Relaxed structures from a DFT study of these cases:
- MoO2Br2 adsorbed on a full inhibitor layer of bis(dimethylamino)dimethylsilane (bound by SiMe2(NMe2)2 + H* → SiC4H12N* + C2H7N; 2.1 per nm²) on amorphous SiO2 with 4.1 OH per nm²
- the reaction O-H* + MoO2Br2 → O-MoO2Br* + HBr at a full inhibitor layer of bis(dimethylamino)dimethylsilane (bound by SiMe2(NMe2)2 + H* → SiC4H12N* + C2H7N; 2.1 per nm²) on amorphous SiO2 with 4.1 OH per nm²
- the reaction O-[C4H12NSi]* + MoO2Br2 → O-MoOBr2(O[C4H12NSi])* at a full inhibitor layer of bis(dimethylamino)dimethylsilane (bound by SiMe2(NMe2)2 + H* → SiC4H12N* + C2H7N; 2.1 per nm²) on amorphous SiO2 with 4.1 OH per nm²
- MoO2Br2 adsorbed on a full inhibitor layer of bis(dimethylamino)dimethylsilane (bound by SiMe2(NMe2)2 + H* → SiC4H12N* + C2H7N; 2.1 per nm²), less one molecule per cell, on amorphous SiO2 with 4.1 OH per nm²
- the reaction O-H* + MoO2Br2 → O-MoO2Br* + HBr at a full inhibitor layer of bis(dimethylamino)dimethylsilane (bound by SiMe2(NMe2)2 + H* → SiC4H12N* + C2H7N; 2.1 per nm²), less one molecule per cell, on amorphous SiO2 with 4.1 OH per nm²
- the reaction O-[C4H12NSi]* + MoO2Br2 → O-MoOBr2(O[C4H12NSi])* at a full inhibitor layer of bis(dimethylamino)dimethylsilane (bound by SiMe2(NMe2)2 + H* → SiC4H12N* + C2H7N; 2.1 per nm²), less one molecule per cell, on amorphous SiO2 with 4.1 OH per nm²

They can include metastable forms and reference structures, such as a clean host or a free molecule. Learned potentials proposed many of the starting structures, and made any amorphous part.

A slab (BrC8H33MoN2O62Si31), relaxed in r2SCAN+rVV10 with the first 34 atoms held:
138
Lattice="12.0481 0 0 -0.1842 12.0409 0 0 0 27.5" pbc="T T F"
H 6.495 8.504 6
H 1.397 2.37 6.221
H 5.891 4.253 6.189
H 11.44 11.547 6.235
O 0.269 11.591 6.618
O 0.771 2.226 6.933
O 8.161 3.645 7.092
H 10.633 4.226 7.212
Si 6.606 3.958 7.436
Si 6.571 8.685 7.449
Si 0.771 0.764 7.654
O 7.192 10.182 7.743
H 2.94 4.14 7.884
Si 9.444 3.98 8.027
O 5.941 2.668 8.148
O 7.549 7.546 8.092
O 5.076 8.57 8.086
O 2.237 0.405 8.21
O 6.488 5.182 8.481
O 9.145 0.083 8.704
O 11.695 0.874 8.784
O 9.067 5.368 8.81
O 3.884 10.753 8.875
O 9.703 2.679 8.951
Si 7.654 6.183 8.968
Si 7.948 10.878 9
Si 3.326 0.06 9.347
Si 10.2 1.178 9.301
Si 4.285 9.267 9.312
O 8.806 9.659 9.647
O 2.968 8.441 9.835
O 6.863 11.426 10.101
O 5.329 9.28 10.562
O 2.308 11.819 10.685
Si 3.01 4.297 9.333
O 3.004 5.892 9.474
O 4.47 1.164 9.659
Si 5.363 2.515 9.667
O 4.382 3.747 9.989
O 1.801 3.596 10.158
O 7.303 6.465 10.514
Si 2.844 7.026 10.581
O 6.527 2.613 10.805
O 10.348 1.101 10.901
Si 9.183 9.471 11.217
O 1.409 6.804 11.301
O 10.659 10.028 11.474
O 11.729 3.273 11.56
O 4.135 7.04 11.578
Si 1.296 3.319 11.675
O 9.009 7.961 11.738
Si 7.094 11.489 11.708
O 9.033 3.168 11.792
Si 10.45 2.362 11.923
Si 4.98 8.399 11.918
O 7.981 0.848 12.027
Si 7.604 2.416 12.005
Si 7.675 7.059 11.961
Si 2.006 0.299 12.131
O 8.144 10.336 12.114
O 1.974 1.933 12.221
O 0.307 11.85 12.325
O 6.411 7.94 12.525
O 1.682 4.581 12.649
O 5.853 11.354 12.738
Si 1.142 6.122 12.757
Si 11.45 10.601 12.756
O 4.002 9.257 12.872
O 7.999 5.895 13.009
O 0.333 9.372 13.221
O 11.664 6.146 13.312
O 2.727 11.609 13.263
O 10.74 1.794 13.4
H 4.884 5.766 13.395
O 7.069 2.705 13.507
O 1.907 7.158 13.767
H 5.152 4.098 13.889
O 10.411 11.199 13.877
Si 3.355 10.275 13.96
C 4.765 5.063 14.219
Si 1.125 8.493 14.334
H 7.835 10.124 14.27
Si 10.283 0.663 14.439
H 3.692 4.962 14.396
Si 5.931 11.291 14.396
Si 8.485 5.721 14.552
O 8.744 0.928 14.793
O 9.189 4.284 14.76
Si 7.387 1.826 14.868
Si 11.234 6.54 14.858
O 9.642 6.832 14.865
O 2.278 9.48 14.878
O 7.115 10.31 14.882
O 4.531 10.725 14.949
O 6.198 0.744 14.993
O -0.027 7.915 15.308
H 8.778 3.768 15.48
O 7.224 5.935 15.528
Si 5.61 5.673 15.742
H 5.211 8.078 15.695
O 11.148 0.856 15.815
H 4.142 3.141 15.908
O 11.725 5.385 15.858
O 7.494 2.772 16.159
H 6.726 3.421 16.42
H 3.833 7.258 16.434
C 4.922 7.271 16.374
O 0.219 10.497 16.692
C 4.442 3.391 16.924
N 5.552 4.352 16.917
Mo 0.177 0.069 17.107
O 1.697 0.797 17.122
H 2.298 5.549 17.265
H 4.762 2.466 17.413
H 5.316 7.529 17.359
H 3.569 3.771 17.466
Si 11.918 5.428 17.512
H 1.649 7.157 17.55
H 0.544 3.096 17.591
H 10.832 3.205 17.641
H 8.71 6.503 17.68
H 10.282 8.41 17.742
C 1.566 6.111 17.849
C 11.754 3.649 18.024
H 9.268 4.901 18.184
C 5.959 4.693 18.283
H 6.766 5.424 18.262
N 10.738 6.407 18.272
C 9.36 5.97 18.387
H 11.906 8.156 18.382
C 10.869 7.84 18.476
H 6.322 3.799 18.8
H 5.125 5.111 18.86
H 1.84 6.035 18.903
H 11.781 3.517 19.107
Br 11.236 0.108 19.301
H 8.976 6.152 19.4
H 10.516 8.117 19.477

A slab (C8H34N2O60Si31), relaxed in r2SCAN+rVV10 with the first 34 atoms held:
135
Lattice="12.0481 0 0 -0.1842 12.0409 0 0 0 27.5" pbc="T T F"
H 6.495 8.504 6
H 1.397 2.37 6.221
H 5.891 4.253 6.189
H 11.44 11.547 6.235
O 0.269 11.591 6.618
O 0.771 2.226 6.933
O 8.161 3.645 7.092
H 10.633 4.226 7.212
Si 6.606 3.958 7.436
Si 6.571 8.685 7.449
Si 0.771 0.764 7.654
O 7.192 10.182 7.743
H 2.94 4.14 7.884
Si 9.444 3.98 8.027
O 5.941 2.668 8.148
O 7.549 7.546 8.092
O 5.076 8.57 8.086
O 2.237 0.405 8.21
O 6.488 5.182 8.481
O 9.145 0.083 8.704
O 11.695 0.874 8.784
O 9.067 5.368 8.81
O 3.884 10.753 8.875
O 9.703 2.679 8.951
Si 7.654 6.183 8.968
Si 7.948 10.878 9
Si 3.326 0.06 9.347
Si 10.2 1.178 9.301
Si 4.285 9.267 9.312
O 8.806 9.659 9.647
O 2.968 8.441 9.835
O 6.863 11.426 10.101
O 5.329 9.28 10.562
O 2.308 11.819 10.685
Si 3.018 4.295 9.33
O 3.01 5.889 9.472
O 4.473 1.164 9.662
Si 5.365 2.515 9.663
O 4.388 3.748 9.991
O 1.811 3.581 10.144
O 7.318 6.455 10.525
Si 2.847 7.024 10.578
O 6.557 2.634 10.772
O 10.342 1.075 10.899
Si 9.186 9.486 11.224
O 1.401 6.802 11.282
O 11.742 3.254 11.54
O 10.658 10.032 11.522
O 4.129 7.036 11.585
Si 1.312 3.306 11.663
O 9.008 7.972 11.736
Si 7.086 11.492 11.707
O 9.068 3.159 11.839
Si 10.489 2.317 11.924
Si 4.967 8.404 11.92
O 7.964 0.86 12.022
Si 7.601 2.423 11.992
Si 7.667 7.09 11.965
Si 2.004 0.28 12.141
O 8.143 10.351 12.109
O 1.97 1.918 12.217
O 0.316 11.814 12.357
O 6.403 7.964 12.518
O 1.703 4.58 12.622
Si 1.164 6.121 12.741
O 5.839 11.366 12.725
Si 11.413 10.611 12.831
O 3.992 9.257 12.877
O 7.968 5.972 13.07
O 11.703 6.119 13.344
O 2.738 11.604 13.268
O 10.77 1.802 13.409
O 0.24 9.354 13.351
O 7.063 2.786 13.472
H 9.305 3.862 13.571
O 1.933 7.172 13.731
H 5.023 5.614 13.779
O 10.369 11.247 13.915
Si 3.365 10.277 13.973
Si 1.136 8.466 14.37
H 7.981 10.414 14.417
Si 5.936 11.343 14.386
Si 10.297 0.718 14.526
O 9.31 4.215 14.472
Si 8.572 5.661 14.542
H 4.814 4.109 14.671
C 4.741 5.196 14.749
O 8.725 1.026 14.758
Si 7.363 1.91 14.846
O 6.184 0.809 14.939
H 0.983 2.634 14.88
H 3.697 5.469 14.918
Si 11.308 6.448 14.918
O 2.282 9.479 14.893
O 7.139 10.391 14.883
O 4.553 10.737 14.946
O 9.717 6.742 14.967
H 2.363 3.703 15.149
H 5.993 8.218 15.27
O 0.082 7.787 15.401
C 1.596 3.111 15.649
O 7.431 5.601 15.666
O 11.155 0.856 15.864
O 11.714 5.221 15.854
H 7.486 3.755 16.101
Si 5.825 5.903 16.077
H 2.099 2.315 16.202
O 7.265 2.815 16.162
C 5.659 7.738 16.192
H 11.167 1.731 16.355
H 4.617 8.02 16.359
Si 0.517 4.143 16.743
H 4.167 3.691 16.924
H 6.253 8.171 16.999
H 9.708 4.267 17.101
N 11.388 3.058 17.467
N 5.541 5.137 17.577
H 2.245 5.703 17.584
C 4.811 3.902 17.778
H 5.483 3.046 17.913
C 10.094 3.607 17.875
H 9.374 2.797 18.016
C 1.445 5.107 18.032
H 0.855 1.791 18.214
C 11.936 2.193 18.517
H 0.77 5.794 18.549
H 6.932 6.395 18.533
H 11.266 1.346 18.686
H 4.176 3.983 18.668
C 6.381 5.47 18.713
H 10.164 4.171 18.816
H 1.903 4.458 18.78
H 7.115 4.676 18.917
H 0.013 2.729 19.468
H 5.779 5.608 19.619

A slab (Br2C8H34MoN2O62Si31), relaxed in r2SCAN+rVV10 with the first 34 atoms held:
140
Lattice="12.0481 0 0 -0.1842 12.0409 0 0 0 27.5" pbc="T T F"
H 6.495 8.504 6
H 1.397 2.37 6.221
H 5.891 4.253 6.189
H 11.44 11.547 6.235
O 0.269 11.591 6.618
O 0.771 2.226 6.933
O 8.161 3.645 7.092
H 10.633 4.226 7.212
Si 6.606 3.958 7.436
Si 6.571 8.685 7.449
Si 0.771 0.764 7.654
O 7.192 10.182 7.743
H 2.94 4.14 7.884
Si 9.444 3.98 8.027
O 5.941 2.668 8.148
O 7.549 7.546 8.092
O 5.076 8.57 8.086
O 2.237 0.405 8.21
O 6.488 5.182 8.481
O 9.145 0.083 8.704
O 11.695 0.874 8.784
O 9.067 5.368 8.81
O 3.884 10.753 8.875
O 9.703 2.679 8.951
Si 7.654 6.183 8.968
Si 7.948 10.878 9
Si 3.326 0.06 9.347
Si 10.2 1.178 9.301
Si 4.285 9.267 9.312
O 8.806 9.659 9.647
O 2.968 8.441 9.835
O 6.863 11.426 10.101
O 5.329 9.28 10.562
O 2.308 11.819 10.685
Si 3.02 4.299 9.336
O 2.997 5.892 9.492
O 4.472 1.167 9.663
Si 5.37 2.515 9.667
O 4.394 3.752 9.99
O 1.818 3.585 10.159
O 7.297 6.472 10.511
Si 2.842 7.031 10.598
O 6.562 2.631 10.78
O 10.358 1.084 10.899
Si 9.193 9.479 11.217
O 1.41 6.796 11.335
O 10.675 10.012 11.486
O 11.755 3.265 11.565
O 4.129 7.047 11.599
Si 1.325 3.31 11.68
O 9.009 7.966 11.727
Si 7.099 11.492 11.708
O 9.084 3.161 11.845
Si 10.501 2.321 11.932
Si 4.971 8.413 11.927
O 7.987 0.857 12.012
Si 7.619 2.421 11.994
Si 7.66 7.091 11.951
Si 2.009 0.285 12.138
O 8.158 10.35 12.107
O 1.979 1.919 12.226
O 0.321 11.815 12.342
O 6.409 7.975 12.519
O 1.731 4.568 12.655
O 5.859 11.37 12.734
Si 1.194 6.108 12.799
Si 11.437 10.588 12.789
O 4 9.274 12.883
O 7.966 5.94 13.013
O 0.29 9.341 13.288
O 2.743 11.619 13.268
O 10.787 1.785 13.413
O 11.75 6.062 13.447
O 7.098 2.765 13.483
H 9.304 3.928 13.639
H 5 5.356 13.82
O 1.96 7.173 13.778
O 10.38 11.205 13.871
Si 3.374 10.297 13.978
Si 1.156 8.486 14.363
H 7.951 10.318 14.405
Si 5.949 11.345 14.396
Si 10.321 0.666 14.494
O 9.262 4.289 14.535
Si 8.522 5.746 14.528
O 8.768 1.007 14.773
H 5.042 3.873 14.763
C 4.791 4.933 14.808
O 6.214 0.811 14.95
Si 7.407 1.896 14.858
Si 11.252 6.54 14.948
O 9.675 6.86 14.86
O 2.282 9.511 14.897
O 7.127 10.368 14.898
H 3.718 5.029 14.976
O 4.551 10.77 14.953
H 1.69 3.502 15.118
H 5.544 8.115 15.124
O 0.063 7.862 15.385
H 1.612 1.787 15.513
O 7.37 5.859 15.606
O 11.218 0.724 15.824
H 3.103 2.686 15.807
C 2.015 2.751 15.84
O 11.549 5.377 16.046
Si 5.776 5.871 16.073
C 5.29 7.66 16.083
O 7.298 2.794 16.173
H 4.217 7.784 16.245
H 1.947 5.562 16.266
H 11.19 1.524 16.374
H 7.94 3.492 16.355
H 5.813 8.242 16.845
H 4.693 3.405 17.077
O 11.702 3.014 17.312
O 9.287 4.482 17.336
C 2.13 5.735 17.323
Si 1.338 3.058 17.531
H 3.21 5.734 17.507
N 5.642 5.188 17.636
H 1.727 6.718 17.58
Mo 10.91 4.675 17.698
C 5.157 3.862 17.949
N 1.469 4.705 18.144
H 1.63 0.777 18.317
H 5.964 3.194 18.272
H 6.743 6.773 18.478
Br 10.968 6.998 18.56
C 1.787 1.762 18.765
H 4.415 3.902 18.759
C 6.345 5.795 18.753
H 2.839 1.836 19.052
H 7.191 5.175 19.079
C 1.83 4.926 19.554
H 5.676 5.932 19.613
H 1.175 1.825 19.666
H 2.917 5.004 19.665
H 1.381 5.86 19.9
Br 10.69 3.939 20.083
H 1.462 4.122 20.185

A slab (Br2C8H34MoN2O62Si31), relaxed in r2SCAN+rVV10 with the first 34 atoms held:
140
Lattice="12.0481 0 0 -0.1842 12.0409 0 0 0 27.5" pbc="T T F"
H 6.495 8.504 6
H 1.397 2.37 6.221
H 5.891 4.253 6.189
H 11.44 11.547 6.235
O 0.269 11.591 6.618
O 0.771 2.226 6.933
O 8.161 3.645 7.092
H 10.633 4.226 7.212
Si 6.606 3.958 7.436
Si 6.571 8.685 7.449
Si 0.771 0.764 7.654
O 7.192 10.182 7.743
H 2.94 4.14 7.884
Si 9.444 3.98 8.027
O 5.941 2.668 8.148
O 7.549 7.546 8.092
O 5.076 8.57 8.086
O 2.237 0.405 8.21
O 6.488 5.182 8.481
O 9.145 0.083 8.704
O 11.695 0.874 8.784
O 9.067 5.368 8.81
O 3.884 10.753 8.875
O 9.703 2.679 8.951
Si 7.654 6.183 8.968
Si 7.948 10.878 9
Si 3.326 0.06 9.347
Si 10.2 1.178 9.301
Si 4.285 9.267 9.312
O 8.806 9.659 9.647
O 2.968 8.441 9.835
O 6.863 11.426 10.101
O 5.329 9.28 10.562
O 2.308 11.819 10.685
Si 3.016 4.301 9.326
O 3.027 5.895 9.468
O 4.474 1.163 9.666
Si 5.358 2.519 9.655
O 4.378 3.745 9.991
O 1.802 3.593 10.132
O 7.315 6.463 10.521
Si 2.854 7.025 10.578
O 6.565 2.669 10.734
O 10.334 1.073 10.9
Si 9.22 9.484 11.211
O 1.402 6.79 11.267
O 11.744 3.262 11.524
O 10.701 10.017 11.502
O 4.132 7.045 11.592
Si 1.313 3.313 11.652
O 9.024 7.972 11.723
Si 7.12 11.478 11.727
O 9.072 3.173 11.806
Si 10.487 2.332 11.905
Si 4.973 8.412 11.926
O 7.908 0.889 12.012
Si 7.594 2.46 11.958
Si 7.676 7.102 11.957
Si 1.998 0.29 12.133
O 8.22 10.38 12.095
O 1.969 1.923 12.203
O 0.311 11.823 12.357
O 6.416 7.98 12.515
O 1.718 4.576 12.616
Si 1.173 6.116 12.732
Si 11.409 10.62 12.824
O 5.968 11.238 12.846
O 3.999 9.269 12.883
O 7.979 5.978 13.053
O 11.719 6.092 13.346
O 2.73 11.61 13.254
O 10.763 1.822 13.391
O 7.046 2.882 13.415
O 0.196 9.365 13.407
H 9.3 3.864 13.563
H 5.057 5.497 13.676
O 1.939 7.187 13.701
O 10.355 11.273 13.904
Si 3.351 10.287 13.967
Si 1.134 8.456 14.373
Si 10.238 0.761 14.502
O 9.286 4.205 14.467
Si 8.571 5.665 14.528
Si 5.905 11.417 14.488
H 4.81 4.033 14.627
O 8.663 1.094 14.682
C 4.748 5.122 14.656
O 6.091 0.943 14.84
Si 7.315 2.003 14.788
H 3.703 5.41 14.79
H 0.964 2.592 14.922
Si 11.322 6.408 14.922
O 9.736 6.722 14.947
O 2.275 9.478 14.883
O 4.503 10.785 14.955
H 2.335 3.661 15.239
H 6.048 8.205 15.191
O 0.115 7.734 15.408
H 10.05 10.174 15.396
O 7.067 10.68 15.37
O 7.42 5.641 15.642
C 1.556 3.06 15.711
O 11.066 0.869 15.855
O 11.699 5.178 15.861
Si 5.788 5.882 15.989
C 5.575 7.723 16.049
O 7.203 2.879 16.12
H 7.489 3.801 16.11
H 4.518 7.999 16.06
H 2.047 2.262 16.271
H 11.063 1.736 16.379
Br 9.773 9.577 16.684
Si 0.453 4.087 16.785
H 4.157 3.662 16.864
H 6.026 8.128 16.958
H 9.646 4.278 17.093
Mo 7.176 10.954 17.273
N 11.285 3.014 17.465
N 5.485 5.159 17.502
O 8.312 0.257 17.601
O 5.61 11.45 17.618
C 4.765 3.921 17.73
H 2.151 5.642 17.69
H 5.445 3.083 17.923
C 9.997 3.592 17.862
H 9.257 2.796 17.977
C 1.344 5.034 18.109
H 0.698 1.688 18.226
H 6.86 6.454 18.435
C 11.791 2.125 18.521
H 4.097 4.031 18.592
C 6.299 5.541 18.642
H 0.653 5.708 18.623
H 11.085 1.306 18.676
H 10.071 4.14 18.812
H 1.787 4.373 18.856
H 7.021 4.752 18.898
Br 7.462 9.35 19.114
H 11.925 2.654 19.473
H 5.678 5.725 19.527

A slab (BrC8H33MoN2O62Si31), relaxed in r2SCAN+rVV10 with the first 34 atoms held:
138
Lattice="12.0481 0 0 -0.1842 12.0409 0 0 0 27.5" pbc="T T F"
H 6.495 8.504 6
H 1.397 2.37 6.221
H 5.891 4.253 6.189
H 11.44 11.547 6.235
O 0.269 11.591 6.618
O 0.771 2.226 6.933
O 8.161 3.645 7.092
H 10.633 4.226 7.212
Si 6.606 3.958 7.436
Si 6.571 8.685 7.449
Si 0.771 0.764 7.654
O 7.192 10.182 7.743
H 2.94 4.14 7.884
Si 9.444 3.98 8.027
O 5.941 2.668 8.148
O 7.549 7.546 8.092
O 5.076 8.57 8.086
O 2.237 0.405 8.21
O 6.488 5.182 8.481
O 9.145 0.083 8.704
O 11.695 0.874 8.784
O 9.067 5.368 8.81
O 3.884 10.753 8.875
O 9.703 2.679 8.951
Si 7.654 6.183 8.968
Si 7.948 10.878 9
Si 3.326 0.06 9.347
Si 10.2 1.178 9.301
Si 4.285 9.267 9.312
O 8.806 9.659 9.647
O 2.968 8.441 9.835
O 6.863 11.426 10.101
O 5.329 9.28 10.562
O 2.308 11.819 10.685
Si 3.019 4.3 9.329
O 3.018 5.894 9.479
O 4.472 1.164 9.664
Si 5.362 2.516 9.66
O 4.386 3.747 9.991
O 1.808 3.59 10.139
O 7.309 6.458 10.52
Si 2.844 7.028 10.584
O 6.553 2.64 10.768
O 10.337 1.076 10.899
Si 9.205 9.48 11.216
O 1.393 6.804 11.277
O 11.736 3.261 11.519
O 10.679 10.026 11.501
O 4.121 7.048 11.6
Si 1.304 3.314 11.655
O 9.023 7.962 11.719
Si 7.114 11.475 11.718
O 9.063 3.169 11.814
Si 10.482 2.331 11.909
Si 4.968 8.412 11.925
O 7.949 0.863 12.019
Si 7.602 2.429 11.979
Si 7.673 7.098 11.954
Si 1.995 0.292 12.131
O 8.176 10.345 12.101
O 1.965 1.927 12.209
O 0.31 11.823 12.338
O 6.411 7.977 12.509
O 1.685 4.584 12.621
Si 1.144 6.125 12.736
Si 11.409 10.62 12.817
O 5.91 11.296 12.794
O 3.997 9.277 12.881
O 7.972 5.974 13.052
O 11.683 6.122 13.341
O 2.726 11.615 13.26
O 10.752 1.837 13.403
O 0.225 9.362 13.354
O 7.08 2.802 13.46
H 5.283 5.157 13.461
H 9.298 3.869 13.585
O 1.919 7.175 13.724
O 10.377 11.277 13.89
Si 3.342 10.287 13.968
C 4.835 4.876 14.417
H 3.789 5.19 14.379
Si 1.119 8.466 14.364
Si 5.9 11.387 14.437
Si 10.293 0.736 14.507
H 4.867 3.789 14.484
O 9.275 4.218 14.486
Si 8.539 5.668 14.54
O 8.712 1.023 14.752
Si 7.372 1.942 14.841
O 6.158 0.868 14.928
H 1.029 2.661 14.909
Si 11.287 6.439 14.918
H 5.874 8.079 14.949
O 2.264 9.481 14.884
O 9.694 6.734 14.976
O 4.504 10.782 14.957
O 7.094 10.51 15.131
H 2.388 3.745 15.239
H 4.221 7.685 15.43
O 0.072 7.775 15.396
O 7.356 5.634 15.626
C 1.611 3.136 15.702
C 5.272 7.579 15.71
O 11.142 0.879 15.849
O 11.696 5.212 15.849
Si 5.675 5.776 15.806
H 7.503 3.783 16.107
O 7.271 2.846 16.155
H 11.146 1.752 16.348
H 2.107 2.342 16.265
H 5.417 8.111 16.649
H 4.49 3.288 16.657
Si 0.493 4.153 16.771
Mo 7.809 10.474 16.873
Br 10.059 9.673 16.989
H 9.691 4.277 17.106
N 5.225 5.143 17.326
N 11.36 3.056 17.469
C 4.774 3.787 17.582
H 2.219 5.699 17.622
O 7.727 12.009 17.553
C 10.061 3.599 17.872
O 6.866 9.48 17.85
H 9.337 2.787 17.986
H 5.555 3.182 18.056
C 1.386 5.144 18.065
H 0.818 1.775 18.217
H 3.903 3.8 18.247
H 5.96 6.837 18.347
C 11.896 2.175 18.514
C 5.618 5.822 18.549
H 0.709 5.868 18.526
H 11.22 1.328 18.663
H 10.124 4.144 18.824
H 1.796 4.516 18.857
H 6.431 5.287 19.06
H 4.772 5.883 19.246
H -0.039 2.698 19.473

A slab (Br2C8H34MoN2O62Si31), relaxed in r2SCAN+rVV10 with the first 34 atoms held:
140
Lattice="12.0481 0 0 -0.1842 12.0409 0 0 0 27.5" pbc="T T F"
H 6.495 8.504 6
H 1.397 2.37 6.221
H 5.891 4.253 6.189
H 11.44 11.547 6.235
O 0.269 11.591 6.618
O 0.771 2.226 6.933
O 8.161 3.645 7.092
H 10.633 4.226 7.212
Si 6.606 3.958 7.436
Si 6.571 8.685 7.449
Si 0.771 0.764 7.654
O 7.192 10.182 7.743
H 2.94 4.14 7.884
Si 9.444 3.98 8.027
O 5.941 2.668 8.148
O 7.549 7.546 8.092
O 5.076 8.57 8.086
O 2.237 0.405 8.21
O 6.488 5.182 8.481
O 9.145 0.083 8.704
O 11.695 0.874 8.784
O 9.067 5.368 8.81
O 3.884 10.753 8.875
O 9.703 2.679 8.951
Si 7.654 6.183 8.968
Si 7.948 10.878 9
Si 3.326 0.06 9.347
Si 10.2 1.178 9.301
Si 4.285 9.267 9.312
O 8.806 9.659 9.647
O 2.968 8.441 9.835
O 6.863 11.426 10.101
O 5.329 9.28 10.562
O 2.308 11.819 10.685
Si 3.009 4.296 9.334
O 3.016 5.892 9.468
O 4.473 1.162 9.661
Si 5.365 2.514 9.668
O 4.376 3.741 9.991
O 1.795 3.61 10.167
O 7.304 6.465 10.516
Si 2.859 7.023 10.578
O 6.533 2.628 10.801
O 10.357 1.103 10.902
Si 9.192 9.47 11.211
O 1.427 6.797 11.303
O 10.682 10.004 11.441
O 11.732 3.272 11.592
O 4.143 7.036 11.584
Si 1.299 3.318 11.685
O 9.01 7.962 11.737
Si 7.103 11.489 11.708
O 9.043 3.165 11.811
Si 10.456 2.349 11.945
Si 4.981 8.403 11.919
O 7.979 0.855 12.007
Si 7.605 2.422 12.005
Si 7.672 7.07 11.961
Si 2.01 0.298 12.132
O 8.166 10.346 12.108
O 1.977 1.93 12.221
O 0.319 11.831 12.329
O 6.413 7.956 12.524
O 1.704 4.575 12.665
Si 11.46 10.574 12.732
O 5.87 11.347 12.747
Si 1.176 6.12 12.76
O 3.994 9.256 12.872
O 7.985 5.919 13.027
O 0.349 9.341 13.193
O 11.704 6.163 13.324
O 2.748 11.622 13.258
O 10.749 1.763 13.415
O 7.062 2.703 13.506
H 4.761 5.982 13.831
O 1.948 7.155 13.771
O 10.398 11.143 13.84
Si 3.366 10.289 13.956
H 5.062 4.292 14.22
Si 1.157 8.492 14.313
H 7.875 10.163 14.319
Si 10.293 0.607 14.439
Si 5.945 11.287 14.406
C 4.72 5.245 14.635
Si 8.517 5.768 14.555
O 8.733 0.879 14.73
O 9.204 4.327 14.769
O 9.684 6.878 14.833
Si 7.402 1.809 14.855
H 3.67 5.141 14.915
Si 11.263 6.572 14.861
O 2.271 9.51 14.878
O 7.115 10.292 14.896
O 6.2 0.742 15.005
O 4.542 10.716 14.953
O 0.023 7.929 15.323
H 8.729 3.767 15.42
H 2.021 3.582 15.586
O 7.321 6.041 15.587
O 11.174 0.769 15.792
H 0.581 2.632 15.928
O 11.67 5.406 15.873
O 7.564 2.763 16.13
Si 5.771 5.787 16.056
H 5.163 8.155 16.132
H 11.191 12.01 16.281
C 1.334 3.276 16.382
H 4.25 3.321 16.476
H 6.843 3.45 16.496
H 2.3 6.408 16.695
H 10.357 3.281 16.882
C 5.236 7.356 16.875
H 1.891 2.701 17.119
Si 0.557 4.799 17.077
N 5.903 4.42 17.177
C 4.721 3.585 17.421
H 4.273 7.278 17.38
H 9.815 5.601 17.583
C 1.736 6.127 17.59
H 5.981 7.674 17.608
H 5.027 2.659 17.915
C 10.665 3.179 17.926
H 11.314 2.31 18.016
H 1.229 7.02 17.955
H 3.982 4.078 18.062
H 7.455 5.371 18.238
N 11.384 4.402 18.371
C 6.601 4.723 18.435
H 2.436 5.797 18.356
H 9.779 3.029 18.538
C 10.402 5.506 18.5
H 10.918 6.445 18.702
H 6.968 3.798 18.888
H 5.941 5.221 19.153
H 9.731 5.29 19.332
O 1.638 3.398 19.427
O 0.639 5.83 20.34
Mo 0.496 4.153 20.433
Br 10.37 3.194 21.154
Br 1.458 3.69 22.627
